Relaxed structures from a DFT study of one impact of a neutral 25 eV Ar atom on Si(100)-(2×1), with one F on each dimer atom; incident along the normal, aimed at a point 0.1 Å from the highest Si atom, on a line that passes 0.59 Å from F 1.5 Å above the top and 0.10 Å from Si at the top

They can include metastable forms, forms that only their symmetry keeps from distorting, and reference structures, such as a clean host or a free molecule. Many lattices were held, and may come from another functional. Learned potentials proposed many of the starting structures, and made any amorphous part.

A slab after an impact (16 F, 32 H and 144 Si atoms), relaxed in r2SCAN with the first 64 atoms held:
192
Lattice="10.8715 10.8715 0 -10.8715 10.8715 0 0 0 27.2" pbc="T T F"
H 0.805 0.805 2.004
H 1.912 1.912 2.004
H -1.914 3.522 2
H 3.523 3.523 2.004
H -0.804 4.632 2
H 4.63 4.63 2.004
H -4.63 6.241 2.004
H 0.804 6.24 2
H 6.241 6.241 2.004
H -3.523 7.348 2.004
H 1.914 7.35 2
H 7.348 7.348 2.004
H -7.35 8.957 2
H -1.912 8.959 2.004
H 3.522 8.957 2
H 8.959 8.959 2.004
H -6.24 10.068 2
H -0.806 10.066 2.004
H 4.632 10.068 2
H 10.066 10.066 2.004
H -4.632 11.675 2
H 0.805 11.677 2.004
H 6.24 11.675 2
H -3.522 12.786 2
H 1.912 12.784 2.004
H 7.35 12.786 2
H -1.914 14.393 2
H 3.523 14.395 2.004
H -0.804 15.503 2
H 4.63 15.502 2.004
H 0.804 17.111 2
H 1.914 18.221 2
Si 0 0 2.927
Si -2.718 2.718 2.927
Si 2.718 2.718 2.927
Si -5.436 5.436 2.927
Si 0 5.436 2.927
Si 5.436 5.436 2.927
Si -8.154 8.154 2.927
Si -2.718 8.154 2.927
Si 2.718 8.154 2.927
Si 8.154 8.154 2.927
Si -5.436 10.872 2.927
Si 0 10.872 2.927
Si 5.436 10.872 2.927
Si -2.718 13.589 2.927
Si 2.718 13.589 2.927
Si 0 16.307 2.927
Si -1.359 1.359 4.286
Si -4.077 4.077 4.286
Si 1.359 4.077 4.286
Si -6.795 6.795 4.286
Si -1.359 6.795 4.286
Si 4.077 6.795 4.286
Si -9.513 9.513 4.286
Si -4.077 9.513 4.286
Si 1.359 9.513 4.286
Si 6.795 9.513 4.286
Si -6.795 12.231 4.286
Si -1.359 12.231 4.286
Si 4.077 12.231 4.286
Si -4.077 14.948 4.286
Si 1.359 14.948 4.286
Si -1.359 17.666 4.286
Si -2.718 5.431 5.635
Si 0.014 8.144 5.621
Si -5.436 8.152 5.649
Si -8.156 10.87 5.634
Si -2.717 10.874 5.644
Si 2.723 10.868 5.63
Si -5.454 13.619 5.609
Si 5.438 13.584 5.631
Si -2.717 16.31 5.628
Si -0.002 19.023 5.63
Si -0.001 2.715 5.655
Si 2.71 5.434 5.659
Si 5.436 8.152 5.653
Si 8.154 10.868 5.654
Si 0.001 13.587 5.655
Si 2.721 16.306 5.657
Si -4.075 12.302 6.943
Si -1.383 4.077 7.008
Si -4.078 6.778 7.001
Si 1.331 6.795 7.015
Si -6.802 9.517 6.998
Si -1.315 9.509 6.973
Si 4.058 9.516 7.001
Si -9.51 12.203 7.006
Si 1.38 12.216 6.997
Si 6.775 12.232 7.002
Si -6.8 14.926 7.013
Si 4.095 14.931 7.004
Si -1.363 14.972 6.994
Si -4.069 17.644 6.997
Si 1.35 17.682 7
Si -1.355 20.355 7
Si -2.637 8.094 8.317
Si -5.47 10.981 8.276
Si -2.744 13.638 8.349
Si -0.041 5.438 8.376
Si -8.193 8.191 8.376
Si 2.694 8.16 8.36
Si 0.05 10.834 8.36
Si 5.407 10.881 8.361
Si -8.148 13.542 8.375
Si 2.75 13.556 8.368
Si 8.122 13.59 8.364
Si -5.424 16.283 8.353
Si -0.017 16.333 8.364
Si 5.475 16.257 8.383
Si -2.706 18.987 8.361
Si 0.009 21.699 8.358
Si -3.788 9.812 9.346
Si 4.068 6.777 9.646
Si 6.779 9.492 9.646
Si 9.507 12.208 9.639
Si -1.294 12.29 9.596
Si 1.363 14.941 9.643
Si 4.002 17.589 9.625
Si 1.346 4.056 9.658
Si -1.379 6.767 9.834
Si 1.355 9.474 9.807
Si -6.809 12.2 9.824
Si 4.066 12.205 9.804
Si -4.108 14.935 9.788
Si 6.793 14.912 9.824
Si -1.375 17.644 9.795
Si 1.33 20.369 9.815
F -4.816 9.026 10.536
Si -0.04 2.713 10.972
Si 2.693 5.435 10.969
Si 5.414 8.141 10.976
Si 8.146 10.85 10.956
Si -2.615 10.966 10.961
Si 0.019 13.598 10.976
Si 2.682 16.263 11.032
Si -2.72 5.369 11.234
Si 0.021 8.088 11.204
Si 2.716 10.83 11.193
Si -8.207 10.85 11.226
Si -5.486 13.599 11.193
Si 5.425 13.551 11.205
Si -2.753 16.289 11.175
Si -0.027 18.996 11.199
Si -5.807 7.807 11.339
Si 6.705 6.825 12.443
Si -1.449 9.499 12.403
Si 9.435 9.552 12.441
Si -4.088 12.127 12.402
Si 6.864 12.145 12.449
Si 1.26 12.221 12.429
Si -1.371 14.83 12.421
Si 1.269 1.45 12.456
Si -1.208 4.047 12.5
Si 3.943 4.117 12.462
Si 1.348 6.601 12.485
Si 4.115 9.417 12.485
Si 3.979 14.935 12.485
Si 1.339 17.542 12.486
Si -4.186 6.683 12.588
Si -6.949 9.384 12.641
Si -2.202 2.231 13.624
Si 4.891 5.911 13.629
Si 3.147 7.59 13.628
Si -3.282 8.612 13.612
Si 7.647 8.609 13.639
Si -4.996 10.308 13.617
Si -0.561 11.308 13.616
Si 10.35 11.362 13.624
Si -2.275 13.011 13.618
Si 2.15 14.018 13.641
Si 0.421 15.708 13.642
Si 2.069 3.316 13.681
Si 5.945 10.341 13.651
Si 4.843 16.699 13.792
Si 3.079 18.408 13.816
Si 0.382 5.019 13.967
F 2.565 2.801 15.131
F 5.28 5.533 15.146
F 8.081 8.163 15.124
F -2.874 8.305 15.138
F -5.291 10.736 15.139
F -0.175 10.944 15.134
F 10.716 10.958 15.139
F -2.629 13.387 15.14
F 2.752 7.913 15.156
F 5.593 10.779 15.158
F 8.297 13.442 15.154
F 2.523 13.647 15.16
F 0.024 16.037 15.164
F 5.165 16.307 15.315
F 2.653 18.673 15.339
